Relaxed structures from a DFT study of interstitial Co inside the layer in free-standing monolayer 2H-MoTe2

They can include metastable forms and reference structures, such as a clean host or a free molecule. Learned potentials proposed many of the starting structures, and made any amorphous part.

A slab (CoMo36Te72, charge -2, net moment 3 μB), relaxed in HSE06:
109
Lattice="21.0747 0 0 -10.5374 18.2512 0 0 0 20" pbc="T T F"
Te 1.78 5.234 8.13
Te -1.75 5.275 8.118
Te 5.109 17.131 8.117
Te -5.176 17.19 8.14
Te 7.031 2.014 8.225
Te 10.55 2.027 8.211
Te 14.079 1.987 8.226
Te 0.036 2.251 8.217
Te 5.258 5.086 8.228
Te 8.787 5.066 8.221
Te 12.322 5.056 8.224
Te 15.863 5.062 8.238
Te 7.033 8.11 8.209
Te 10.547 8.106 8.218
Te 14.059 8.105 8.213
Te -3.519 8.184 8.198
Te 0.01 8.188 8.23
Te 3.528 8.166 8.203
Te 5.245 11.136 8.201
Te 8.767 11.149 8.227
Te -5.256 11.156 8.202
Te -1.754 11.182 8.197
Te 1.739 11.172 8.193
Te 12.308 11.151 8.223
Te 6.928 14.132 8.174
Te -6.965 14.162 8.179
Te -3.493 14.187 8.219
Te -0.016 14.185 8.196
Te 3.455 14.153 8.216
Te 10.535 14.182 8.231
Te -8.716 17.168 8.249
Te -1.74 17.226 8.206
Te 1.707 17.211 8.206
Te 17.676 1.946 8.302
Te 3.506 2.01 8.281
Te 8.689 17.111 8.254
Mo 10.53 -0.001 10
Co 1.261 0.758 9.996
Mo 19.643 0.848 9.999
Mo 8.8 3.033 9.999
Mo 12.315 3.017 10
Mo 15.834 3.011 10
Mo 5.285 3.052 9.998
Mo -1.714 3.437 9.999
Mo 1.81 3.36 9.998
Mo 0.022 6.147 9.999
Mo 7.029 6.096 9.999
Mo 10.554 6.075 10
Mo 14.083 6.082 10
Mo -3.454 6.19 10
Mo 3.488 6.168 9.999
Mo -5.27 9.145 10
Mo 5.28 9.134 9.999
Mo 8.78 9.113 10
Mo 12.309 9.113 10
Mo -1.772 9.188 10
Mo 1.779 9.185 9.999
Mo 3.482 12.134 10
Mo 6.963 12.144 10
Mo 10.539 12.145 9.999
Mo -6.978 12.158 9.999
Mo -3.499 12.158 9.999
Mo -0.006 12.176 10
Mo 8.651 15.031 9.999
Mo -8.685 15.078 9.998
Mo -5.231 15.214 9.998
Mo -1.734 15.201 9.999
Mo 1.708 15.186 10
Mo 5.189 15.175 10
Mo 6.724 17.997 10
Mo -6.808 18.127 9.998
Mo -3.484 18.202 9.999
Mo 3.466 18.168 10
Te 17.677 1.945 11.697
Te 3.505 2.01 11.715
Te 8.689 17.111 11.744
Te -8.719 17.17 11.743
Te 7.03 2.014 11.773
Te 10.549 2.027 11.788
Te 14.078 1.987 11.774
Te 0.037 2.251 11.78
Te 5.257 5.086 11.77
Te 8.787 5.065 11.778
Te 12.321 5.056 11.776
Te 15.863 5.063 11.762
Te 7.033 8.11 11.79
Te 10.547 8.106 11.782
Te 14.059 8.105 11.787
Te -3.519 8.184 11.801
Te 0.01 8.187 11.769
Te 3.528 8.165 11.795
Te 5.245 11.136 11.798
Te 8.768 11.15 11.772
Te -5.256 11.157 11.797
Te -1.754 11.182 11.802
Te 1.739 11.171 11.806
Te 12.308 11.152 11.775
Te 6.929 14.132 11.825
Te -6.966 14.164 11.818
Te -3.494 14.187 11.779
Te -0.016 14.185 11.803
Te 3.454 14.153 11.784
Te 10.536 14.183 11.767
Te -1.741 17.226 11.792
Te 1.707 17.211 11.794
Te 1.781 5.232 11.867
Te -1.749 5.275 11.881
Te 5.109 17.131 11.883
Te -5.177 17.19 11.856

A slab (CoMo36Te72, charge +1), relaxed in HSE06:
109
Lattice="21.0747 0 0 -10.5374 18.2512 0 0 0 20" pbc="T T F"
Te -1.756 5.208 8.099
Te -8.661 17.168 8.099
Te 5.15 17.168 8.099
Te 0.006 2.031 8.249
Te 3.53 2.016 8.213
Te 7.037 2.032 8.215
Te 10.526 2.032 8.215
Te 14.032 2.016 8.213
Te 17.557 2.031 8.249
Te 1.756 5.091 8.213
Te 5.269 5.07 8.231
Te 8.781 5.074 8.219
Te 12.294 5.07 8.231
Te 15.807 5.091 8.213
Te -3.526 8.139 8.228
Te 0.014 8.139 8.228
Te 3.522 8.12 8.215
Te 7.029 8.109 8.219
Te 10.534 8.109 8.219
Te 14.041 8.12 8.215
Te 5.266 11.141 8.215
Te 12.297 11.142 8.215
Te -5.264 11.156 8.215
Te -1.756 11.162 8.218
Te 1.753 11.156 8.215
Te 8.781 11.154 8.231
Te -7.008 14.17 8.228
Te -3.505 14.192 8.218
Te -0.007 14.192 8.218
Te 3.496 14.17 8.228
Te 7.006 14.186 8.213
Te 10.557 14.186 8.213
Te -5.238 17.236 8.228
Te -1.756 17.233 8.215
Te 1.726 17.235 8.228
Te 8.781 17.231 8.249
Co 19.319 1.014 9.846
Mo 7.047 0.01 10.01
Mo 10.516 0.01 10.01
Mo 5.276 3.023 10.008
Mo 8.782 3.05 10.011
Mo 12.286 3.022 10.007
Mo 1.806 3.071 9.997
Mo 15.757 3.071 9.997
Mo -1.756 3.385 9.989
Mo -3.489 6.088 10.003
Mo -0.023 6.088 10.003
Mo 3.5 6.1 10.008
Mo 7.03 6.086 10.01
Mo 10.533 6.086 10.01
Mo 14.063 6.1 10.007
Mo -1.756 9.142 10.009
Mo 1.776 9.14 10.01
Mo 5.275 9.122 10.011
Mo 8.782 9.121 10.01
Mo 12.287 9.122 10.011
Mo 15.787 9.14 10.01
Mo 3.51 12.144 10.01
Mo 14.053 12.143 10.01
Mo -3.511 12.168 10.011
Mo -0.001 12.168 10.011
Mo 7.005 12.171 10.008
Mo 10.558 12.171 10.008
Mo -8.765 15.227 10.003
Mo -5.255 15.202 10.009
Mo -1.756 15.209 10.011
Mo 1.742 15.201 10.009
Mo 5.253 15.227 10.003
Mo 8.781 15.153 9.997
Mo -10.24 18.08 9.99
Mo 6.729 18.08 9.989
Mo -7.032 18.229 10.003
Mo 3.521 18.229 10.003
Te -0.017 2.018 11.685
Te 17.58 2.018 11.685
Te 8.782 17.257 11.685
Te 3.519 2.018 11.793
Te 7.034 2.032 11.804
Te 10.529 2.032 11.804
Te 14.044 2.018 11.793
Te 1.751 5.081 11.793
Te 5.266 5.068 11.787
Te 8.782 5.074 11.802
Te 12.297 5.068 11.787
Te 15.812 5.081 11.793
Te -3.524 8.132 11.787
Te 0.013 8.132 11.787
Te 3.521 8.117 11.804
Te 7.029 8.109 11.802
Te 10.534 8.109 11.802
Te 14.042 8.117 11.804
Te 5.268 11.144 11.804
Te 12.295 11.144 11.804
Te -5.265 11.155 11.806
Te -1.756 11.16 11.803
Te 1.753 11.155 11.806
Te 8.781 11.157 11.787
Te -7.013 14.174 11.787
Te -3.507 14.193 11.803
Te -0.005 14.193 11.803
Te 3.501 14.175 11.787
Te 7.013 14.195 11.793
Te 10.55 14.195 11.793
Te -5.244 17.238 11.787
Te -1.756 17.234 11.806
Te 1.733 17.238 11.787
Te -1.756 5.189 11.9
Te -8.677 17.177 11.901
Te 5.166 17.178 11.9

A slab (CoMo36Te72, net moment 1 μB), relaxed in HSE06:
109
Lattice="21.0747 0 0 -10.5374 18.2512 0 0 0 20" pbc="T T F"
Te -1.755 5.204 8.139
Te 5.11 17.15 8.106
Te -8.621 17.15 8.106
Te 0.107 2.049 8.181
Te 3.557 2.017 8.231
Te 7.044 2.029 8.242
Te 10.52 2.029 8.242
Te 14.008 2.017 8.23
Te 17.457 2.048 8.179
Te 1.765 5.114 8.226
Te 15.8 5.113 8.225
Te 3.522 8.126 8.244
Te 7.029 8.112 8.249
Te 10.536 8.112 8.249
Te 14.043 8.126 8.244
Te 5.261 11.139 8.239
Te 12.304 11.14 8.239
Te -5.258 11.153 8.243
Te -1.755 11.161 8.246
Te 1.748 11.152 8.243
Te 8.782 11.152 8.25
Te -6.986 14.16 8.241
Te -3.496 14.184 8.243
Te -0.014 14.183 8.243
Te 3.475 14.16 8.241
Te 6.992 14.169 8.211
Te 10.572 14.17 8.211
Te -5.215 17.224 8.24
Te -1.755 17.228 8.244
Te 1.704 17.223 8.24
Te 8.781 17.155 8.151
Te 5.274 5.075 8.256
Te 8.782 5.074 8.252
Te 12.291 5.075 8.255
Te -3.521 8.144 8.253
Te 0.011 8.144 8.254
Co 19.319 1.02 9.551
Mo -10.255 18.116 9.938
Mo 6.745 18.115 9.936
Mo 7.049 0.005 10.036
Mo 10.515 0.005 10.036
Mo 5.29 3.028 10.029
Mo 8.782 3.045 10.04
Mo 12.275 3.028 10.028
Mo 1.817 3.088 9.996
Mo 15.749 3.087 9.995
Mo -1.754 3.325 9.995
Mo -3.492 6.101 10.022
Mo -0.018 6.101 10.022
Mo 3.506 6.105 10.031
Mo 7.03 6.089 10.039
Mo 10.535 6.089 10.039
Mo 14.059 6.105 10.03
Mo -1.755 9.146 10.038
Mo 1.772 9.141 10.038
Mo 5.275 9.126 10.038
Mo 8.782 9.125 10.036
Mo 12.29 9.126 10.038
Mo 15.792 9.14 10.038
Mo 3.505 12.144 10.033
Mo 14.059 12.144 10.033
Mo -3.507 12.166 10.04
Mo -0.003 12.166 10.04
Mo 7.004 12.17 10.021
Mo 10.561 12.17 10.021
Mo 8.782 15.148 9.97
Mo -8.744 15.215 10
Mo -5.241 15.197 10.029
Mo -1.755 15.202 10.039
Mo 1.731 15.197 10.029
Mo 5.234 15.215 10
Mo -7.002 18.21 10.007
Mo 3.491 18.21 10.006
Te 8.782 17.278 11.62
Te 0.009 2.019 11.674
Te 17.556 2.019 11.673
Te 3.516 2.015 11.795
Te 7.033 2.029 11.83
Te 10.532 2.029 11.83
Te 14.049 2.015 11.794
Te 1.754 5.076 11.81
Te 5.265 5.067 11.812
Te 8.783 5.074 11.828
Te 12.3 5.067 11.811
Te 15.811 5.075 11.809
Te -3.52 8.127 11.814
Te 0.009 8.127 11.814
Te 3.52 8.118 11.83
Te 7.03 8.115 11.828
Te 10.535 8.115 11.828
Te 14.044 8.118 11.829
Te -5.265 11.155 11.832
Te -1.755 11.158 11.833
Te 1.755 11.155 11.833
Te 5.271 11.154 11.825
Te 8.782 11.169 11.803
Te 12.293 11.154 11.825
Te -7.013 14.181 11.802
Te -3.506 14.19 11.831
Te -0.005 14.19 11.831
Te 3.502 14.181 11.802
Te 7.023 14.213 11.786
Te 10.542 14.213 11.786
Te -5.244 17.231 11.81
Te -1.755 17.231 11.831
Te 1.734 17.231 11.81
Te -1.755 5.164 11.894
Te -8.695 17.189 11.864
Te 5.185 17.189 11.863

A slab (CoMo36Te72, charge -1), relaxed in HSE06:
109
Lattice="21.0747 0 0 -10.5374 18.2512 0 0 0 20" pbc="T T F"
Te -1.734 5.224 8.126
Te 5.126 17.133 8.113
Te -5.206 17.212 8.146
Te 7.045 2.017 8.228
Te 10.557 2.023 8.205
Te 14.086 2.002 8.214
Te 0.103 2.232 8.189
Te 15.847 5.043 8.216
Te 5.281 5.093 8.217
Te 8.796 5.064 8.216
Te 12.32 5.054 8.229
Te 1.801 5.224 8.161
Te -3.522 8.144 8.224
Te 7.038 8.112 8.216
Te 10.55 8.1 8.207
Te 14.059 8.098 8.209
Te 0.014 8.173 8.215
Te 3.536 8.167 8.2
Te 5.252 11.143 8.194
Te 8.769 11.134 8.217
Te 12.305 11.145 8.237
Te -5.269 11.158 8.198
Te -1.764 11.168 8.201
Te 1.739 11.166 8.207
Te 3.456 14.146 8.199
Te 6.96 14.149 8.228
Te 10.524 14.143 8.179
Te -7.02 14.202 8.205
Te -3.517 14.192 8.232
Te -0.02 14.185 8.197
Te 8.702 17.104 8.212
Te -1.746 17.227 8.204
Te 1.727 17.217 8.228
Te 17.678 1.93 8.317
Te 3.534 2.035 8.272
Te -8.832 17.265 8.368
Mo 10.524 0.005 10
Co 1.067 0.722 10
Mo 19.712 0.792 10
Mo 8.819 3.035 10
Mo 12.324 3.007 10
Mo 15.833 3.018 10
Mo 5.305 3.07 10
Mo 1.827 3.31 10
Mo -1.67 3.368 10
Mo -3.483 6.1 10
Mo 0.017 6.149 10
Mo 7.04 6.09 10
Mo 10.553 6.08 10
Mo 14.097 6.071 10
Mo 3.527 6.17 10
Mo 5.278 9.147 10
Mo 8.798 9.109 10
Mo 12.304 9.093 10
Mo 15.79 9.145 10
Mo -1.752 9.162 10
Mo 1.775 9.161 10
Mo -3.516 12.145 10
Mo 3.497 12.143 10
Mo 6.978 12.121 10
Mo -6.983 12.176 10
Mo -0.018 12.175 10
Mo 10.517 12.155 10
Mo 8.776 15.062 10
Mo 12.25 15.07 10
Mo -5.267 15.243 10
Mo -1.739 15.207 10
Mo 1.724 15.166 10
Mo 5.159 15.186 10
Mo 6.775 17.945 10
Mo -6.835 18.174 10
Mo -3.494 18.204 10
Mo 3.512 18.217 10
Te -8.832 17.265 11.632
Te 17.678 1.93 11.683
Te 3.534 2.035 11.728
Te 7.045 2.017 11.772
Te 10.557 2.023 11.795
Te 14.086 2.002 11.785
Te 0.103 2.232 11.811
Te 15.847 5.043 11.783
Te 5.281 5.093 11.783
Te 8.796 5.064 11.784
Te 12.32 5.054 11.771
Te 1.801 5.224 11.839
Te -3.522 8.144 11.775
Te 7.038 8.112 11.784
Te 10.55 8.1 11.793
Te 14.059 8.098 11.791
Te 0.014 8.173 11.785
Te 3.536 8.167 11.8
Te 5.252 11.143 11.806
Te 8.769 11.134 11.783
Te 12.305 11.145 11.762
Te -5.269 11.158 11.802
Te -1.764 11.168 11.799
Te 1.739 11.166 11.793
Te 3.456 14.146 11.801
Te 6.96 14.149 11.772
Te 10.524 14.143 11.821
Te -7.02 14.201 11.795
Te -3.517 14.192 11.768
Te -0.02 14.185 11.803
Te 8.702 17.104 11.788
Te -1.746 17.227 11.796
Te 1.727 17.217 11.772
Te -1.734 5.224 11.874
Te 5.126 17.133 11.887
Te -5.206 17.212 11.854

A slab (CoMo36Te72, charge -2, net moment 3 μB), relaxed in HSE06:
109
Lattice="21.0747 0 0 -10.5374 18.2512 0 0 0 20" pbc="T T F"
Te -1.756 5.255 8.097
Te 5.113 17.148 8.096
Te -8.634 17.154 8.09
Te 3.527 1.993 8.225
Te 7.035 2.025 8.209
Te 10.532 2.025 8.21
Te 14.041 1.991 8.227
Te 1.735 5.104 8.223
Te 5.257 5.062 8.228
Te 8.783 5.07 8.218
Te 12.31 5.061 8.226
Te 15.834 5.098 8.227
Te 3.516 8.122 8.21
Te 7.027 8.111 8.217
Te 10.539 8.111 8.218
Te 14.051 8.12 8.211
Te -3.516 8.175 8.214
Te 0.007 8.174 8.216
Te 5.263 11.147 8.209
Te 12.303 11.148 8.209
Te -5.258 11.162 8.208
Te -1.756 11.18 8.201
Te 1.747 11.161 8.207
Te 8.783 11.169 8.228
Te -6.979 14.165 8.218
Te -3.493 14.186 8.2
Te -0.02 14.185 8.201
Te 3.465 14.161 8.216
Te 6.987 14.198 8.222
Te 10.577 14.201 8.224
Te -5.218 17.214 8.217
Te -1.757 17.226 8.209
Te 1.703 17.211 8.214
Te 0.005 2.049 8.308
Te 17.567 2.028 8.287
Te 8.77 17.222 8.311
Mo 7.054 0 10
Co 19.315 1.02 9.992
Mo 5.289 3.018 10
Mo 8.783 3.038 10.001
Mo 12.28 3.02 10
Mo 1.821 3.083 10
Mo 15.758 3.071 10
Mo -1.746 3.446 9.999
Mo 3.503 6.112 10
Mo 7.025 6.083 10.001
Mo 10.543 6.082 10.001
Mo 14.063 6.108 10
Mo -3.453 6.166 10
Mo -0.055 6.163 10
Mo 5.269 9.127 10.001
Mo 8.783 9.127 10.001
Mo 12.298 9.127 10.001
Mo -5.279 9.153 10
Mo -1.755 9.186 10
Mo 1.771 9.155 10
Mo -7.009 12.144 10
Mo 3.497 12.142 10
Mo -3.5 12.177 10
Mo -0.01 12.176 10
Mo 6.996 12.163 10
Mo 10.57 12.163 10
Mo 8.78 15.132 10
Mo -8.688 15.231 10
Mo -5.218 15.181 10
Mo -1.757 15.195 10
Mo 1.707 15.18 10
Mo 5.176 15.221 10
Mo 6.686 18.041 9.999
Mo -10.193 18.052 10
Mo -6.995 18.161 10
Mo -0.027 18.249 10
Mo 3.475 18.161 10
Te 0.003 2.047 11.689
Te 17.569 2.027 11.709
Te 8.77 17.223 11.686
Te 3.526 1.993 11.776
Te 7.035 2.025 11.792
Te 10.532 2.025 11.791
Te 14.042 1.991 11.773
Te 1.735 5.103 11.778
Te 5.257 5.062 11.773
Te 8.784 5.07 11.783
Te 12.31 5.061 11.775
Te 15.835 5.097 11.773
Te 3.516 8.122 11.791
Te 7.027 8.111 11.784
Te 10.539 8.111 11.783
Te 14.051 8.12 11.79
Te -3.516 8.175 11.787
Te 0.007 8.174 11.785
Te 5.263 11.147 11.792
Te 12.302 11.148 11.792
Te -5.258 11.162 11.793
Te -1.756 11.179 11.8
Te 1.747 11.161 11.794
Te 8.783 11.169 11.773
Te -6.979 14.166 11.783
Te -3.493 14.186 11.801
Te -0.02 14.185 11.8
Te 3.465 14.161 11.784
Te 6.987 14.198 11.778
Te 10.576 14.202 11.777
Te -5.219 17.214 11.784
Te -1.757 17.226 11.792
Te 1.703 17.211 11.786
Te -1.756 5.254 11.903
Te 5.114 17.148 11.903
Te -8.635 17.154 11.91

A slab (CoMo36Te72, charge -2, net moment 1 μB), relaxed in HSE06:
109
Lattice="21.0747 0 0 -10.5374 18.2512 0 0 0 20" pbc="T T F"
Te -1.754 5.267 8.117
Te 5.124 17.133 8.114
Te 7.036 2.009 8.223
Te 10.547 2.023 8.209
Te 14.073 2.003 8.219
Te 0.049 2.222 8.218
Te 5.255 5.078 8.227
Te 8.779 5.063 8.22
Te 12.306 5.058 8.226
Te 15.835 5.059 8.22
Te 1.765 5.215 8.154
Te 7.026 8.107 8.212
Te 10.538 8.106 8.216
Te 14.052 8.103 8.212
Te -3.522 8.16 8.216
Te 0.009 8.189 8.212
Te 3.522 8.154 8.204
Te -5.253 11.147 8.2
Te 5.244 11.133 8.2
Te 12.308 11.145 8.224
Te -1.753 11.172 8.2
Te 1.741 11.166 8.2
Te 8.765 11.15 8.227
Te -6.956 14.148 8.175
Te 3.457 14.148 8.208
Te 6.928 14.136 8.177
Te -3.488 14.181 8.222
Te -0.009 14.183 8.198
Te 10.547 14.178 8.234
Te -8.679 17.144 8.202
Te -5.179 17.189 8.154
Te -1.734 17.221 8.204
Te 1.726 17.218 8.219
Te 3.513 2.003 8.284
Te 17.655 1.959 8.308
Te 8.733 17.114 8.258
Mo 10.531 -0.001 10
Co 1.136 0.567 10
Mo 19.618 0.864 10
Mo 5.298 3.047 10
Mo 8.803 3.03 10
Mo 12.311 3.014 10
Mo 15.815 3.032 10
Mo 1.816 3.312 10
Mo -1.699 3.437 10
Mo -3.498 6.137 10
Mo 7.022 6.09 10
Mo 10.541 6.078 10
Mo 14.078 6.077 10
Mo -0.01 6.18 10
Mo 3.491 6.158 10
Mo -5.278 9.14 10
Mo 5.27 9.132 10
Mo 8.776 9.113 10
Mo 12.302 9.106 10
Mo -1.755 9.172 10
Mo 1.77 9.171 10
Mo -6.972 12.146 10
Mo -3.498 12.147 10
Mo 3.487 12.136 10
Mo 6.96 12.142 10
Mo 10.541 12.138 10
Mo -0.006 12.174 10
Mo 8.659 15.027 10
Mo -8.661 15.067 10
Mo -5.23 15.201 10
Mo -1.726 15.199 10
Mo 1.724 15.178 10
Mo 5.174 15.177 10
Mo 6.743 17.976 10
Mo -6.826 18.127 10
Mo -3.472 18.201 10
Mo 3.495 18.209 10
Te 3.513 2.003 11.717
Te 17.655 1.959 11.692
Te 8.733 17.114 11.742
Te 7.036 2.009 11.777
Te 10.547 2.023 11.791
Te 14.074 2.003 11.781
Te 0.049 2.222 11.783
Te 5.255 5.078 11.774
Te 8.779 5.063 11.78
Te 12.307 5.058 11.774
Te 15.835 5.059 11.78
Te 1.765 5.215 11.847
Te 7.026 8.107 11.788
Te 10.538 8.106 11.784
Te 14.052 8.103 11.788
Te -3.522 8.16 11.785
Te 0.009 8.189 11.788
Te 3.522 8.154 11.796
Te -5.253 11.147 11.801
Te 5.244 11.133 11.8
Te 12.308 11.145 11.776
Te -1.753 11.172 11.8
Te 1.741 11.166 11.801
Te 8.765 11.15 11.773
Te -6.956 14.148 11.825
Te 3.457 14.149 11.793
Te 6.928 14.136 11.824
Te -3.487 14.181 11.779
Te -0.008 14.183 11.803
Te 10.546 14.178 11.766
Te -8.679 17.143 11.798
Te -5.179 17.189 11.847
Te -1.734 17.221 11.797
Te 1.726 17.218 11.781
Te -1.754 5.267 11.883
Te 5.125 17.133 11.886

A slab (CoMo36Te72, charge +2, net moment 3 μB), relaxed in rev-vdW-DF2:
109
Lattice="21.2289 0 0 -10.6145 18.3848 0 0 0 20" pbc="T T F"
Te -1.768 5.249 8.064
Te -8.722 17.294 8.064
Te 5.186 17.294 8.065
Te 3.551 2.03 8.185
Te 14.142 2.03 8.185
Te 7.087 2.051 8.181
Te 10.606 2.051 8.181
Te 1.764 5.125 8.185
Te 5.309 5.108 8.198
Te 8.847 5.113 8.183
Te 12.384 5.108 8.198
Te 15.929 5.124 8.185
Te -3.551 8.199 8.199
Te 0.015 8.199 8.198
Te 3.551 8.176 8.182
Te 7.082 8.169 8.183
Te 10.611 8.169 8.182
Te 14.142 8.176 8.182
Te -5.304 11.237 8.179
Te -1.768 11.244 8.183
Te 1.768 11.237 8.18
Te 5.31 11.224 8.181
Te 8.847 11.235 8.198
Te 12.382 11.224 8.181
Te -7.06 14.275 8.199
Te -3.53 14.296 8.183
Te -0.006 14.296 8.182
Te 3.523 14.274 8.199
Te 7.06 14.297 8.186
Te 10.632 14.297 8.185
Te -5.276 17.364 8.198
Te -1.768 17.362 8.18
Te 1.74 17.363 8.199
Te 0.007 2.047 8.259
Te 17.686 2.047 8.258
Te 8.846 17.358 8.258
Mo 7.1 0.015 10
Mo 10.593 0.016 10
Co 19.461 1.022 10
Mo 5.312 3.048 10
Mo 12.381 3.048 10
Mo 1.817 3.092 10
Mo 8.847 3.075 10
Mo 15.876 3.092 10
Mo -1.769 3.432 10
Mo -3.503 6.129 10
Mo -0.033 6.129 10
Mo 3.527 6.141 10
Mo 7.083 6.132 10
Mo 10.61 6.133 10
Mo 14.167 6.141 10
Mo -1.768 9.211 10
Mo 1.793 9.206 10
Mo 5.318 9.189 10
Mo 8.847 9.186 10
Mo 12.375 9.188 10
Mo 15.899 9.206 10
Mo 3.541 12.23 10
Mo 14.153 12.23 10
Mo -3.538 12.257 10
Mo 0.001 12.258 10
Mo 7.06 12.262 10
Mo 10.632 12.263 10
Mo -5.291 15.313 10
Mo -1.768 15.321 10
Mo 1.754 15.312 10
Mo 8.847 15.268 10
Mo -8.828 15.352 10
Mo 5.291 15.352 10
Mo -10.296 18.202 10
Mo 6.76 18.203 10
Mo -7.093 18.356 10
Mo 3.557 18.356 10
Te 0.007 2.047 11.741
Te 17.686 2.047 11.741
Te 8.846 17.359 11.742
Te 3.551 2.03 11.815
Te 14.142 2.03 11.815
Te 7.087 2.051 11.818
Te 10.606 2.052 11.819
Te 1.764 5.125 11.815
Te 5.309 5.108 11.802
Te 8.846 5.113 11.817
Te 12.384 5.108 11.802
Te 15.929 5.125 11.815
Te -3.551 8.199 11.801
Te 0.015 8.199 11.801
Te 3.551 8.176 11.818
Te 7.082 8.169 11.817
Te 10.611 8.169 11.818
Te 14.142 8.176 11.818
Te -5.304 11.237 11.82
Te -1.768 11.244 11.817
Te 1.768 11.237 11.82
Te 5.31 11.224 11.819
Te 8.847 11.235 11.801
Te 12.382 11.224 11.818
Te -7.06 14.275 11.801
Te -3.53 14.296 11.817
Te -0.006 14.296 11.818
Te 3.523 14.274 11.801
Te 7.06 14.297 11.815
Te 10.633 14.297 11.815
Te -5.276 17.364 11.801
Te -1.768 17.362 11.819
Te 1.74 17.363 11.801
Te -1.768 5.249 11.935
Te -8.722 17.294 11.936
Te 5.186 17.293 11.936

A slab (CoMo36Te72, charge +1, net moment 2 μB), relaxed in rev-vdW-DF2:
109
Lattice="21.2289 0 0 -10.6145 18.3848 0 0 0 20" pbc="T T F"
Te -1.769 5.239 8.076
Te -8.707 17.284 8.076
Te 5.195 17.299 8.074
Te 3.547 2.025 8.19
Te 7.085 2.047 8.186
Te 10.603 2.048 8.184
Te 14.134 2.032 8.186
Te 1.763 5.118 8.188
Te 5.304 5.104 8.202
Te 8.844 5.111 8.189
Te 12.382 5.107 8.199
Te 15.922 5.128 8.187
Te -3.55 8.197 8.198
Te 0.013 8.195 8.2
Te 3.547 8.175 8.185
Te 7.079 8.169 8.188
Te 10.61 8.17 8.188
Te 14.143 8.178 8.185
Te -5.3 11.234 8.183
Te -1.766 11.241 8.186
Te 1.768 11.236 8.184
Te 5.308 11.225 8.185
Te 8.845 11.239 8.202
Te 12.384 11.226 8.186
Te -7.049 14.267 8.197
Te -3.524 14.291 8.186
Te -0.003 14.294 8.185
Te 3.525 14.276 8.201
Te 7.063 14.297 8.187
Te 10.634 14.299 8.19
Te -5.266 17.356 8.197
Te -1.764 17.358 8.183
Te 1.742 17.361 8.199
Te 0.001 2.024 8.259
Te 17.673 2.055 8.26
Te 8.864 17.369 8.261
Mo 7.104 0.008 10.002
Mo 10.595 0.01 10.002
Co 19.468 1.017 10
Mo 5.311 3.044 10.002
Mo 12.373 3.049 10.001
Mo 1.811 3.088 10.001
Mo 8.844 3.071 10.002
Mo 15.864 3.095 10
Mo -1.794 3.409 9.999
Mo -3.51 6.137 10
Mo -0.03 6.132 10.001
Mo 3.524 6.14 10.002
Mo 7.079 6.131 10.003
Mo 10.609 6.131 10.002
Mo 14.16 6.144 10.001
Mo -1.769 9.21 10.002
Mo 1.79 9.205 10.002
Mo 5.314 9.189 10.003
Mo 8.844 9.188 10.003
Mo 12.377 9.19 10.002
Mo 15.903 9.205 10.002
Mo 3.538 12.232 10.002
Mo 14.16 12.228 10.002
Mo -3.534 12.254 10.002
Mo 0.002 12.256 10.002
Mo 7.058 12.262 10.002
Mo 10.634 12.262 10.002
Mo -8.809 15.334 10.001
Mo -5.284 15.307 10.002
Mo -1.764 15.318 10.002
Mo 1.755 15.312 10.001
Mo 5.291 15.346 10.001
Mo 8.844 15.269 10.001
Mo -10.29 18.197 10
Mo 6.767 18.233 9.999
Mo -7.07 18.348 10.001
Mo 3.547 18.357 10
Te 0.001 2.023 11.742
Te 17.673 2.055 11.738
Te 8.864 17.37 11.739
Te 3.546 2.025 11.813
Te 7.084 2.047 11.818
Te 10.604 2.048 11.819
Te 14.135 2.032 11.815
Te 1.762 5.118 11.814
Te 5.303 5.104 11.803
Te 8.844 5.111 11.816
Te 12.383 5.107 11.804
Te 15.923 5.127 11.814
Te -3.55 8.196 11.804
Te 0.013 8.194 11.803
Te 3.547 8.175 11.819
Te 7.079 8.169 11.817
Te 10.61 8.17 11.816
Te 14.143 8.177 11.819
Te -5.3 11.234 11.821
Te -1.766 11.241 11.818
Te 1.768 11.236 11.82
Te 5.308 11.225 11.82
Te 8.846 11.239 11.802
Te 12.384 11.226 11.818
Te -7.05 14.268 11.806
Te -3.525 14.292 11.818
Te -0.003 14.294 11.818
Te 3.526 14.277 11.802
Te 7.063 14.299 11.815
Te 10.634 14.3 11.812
Te -5.267 17.356 11.806
Te -1.764 17.358 11.821
Te 1.743 17.362 11.803
Te -1.769 5.238 11.924
Te -8.708 17.285 11.925
Te 5.196 17.3 11.926
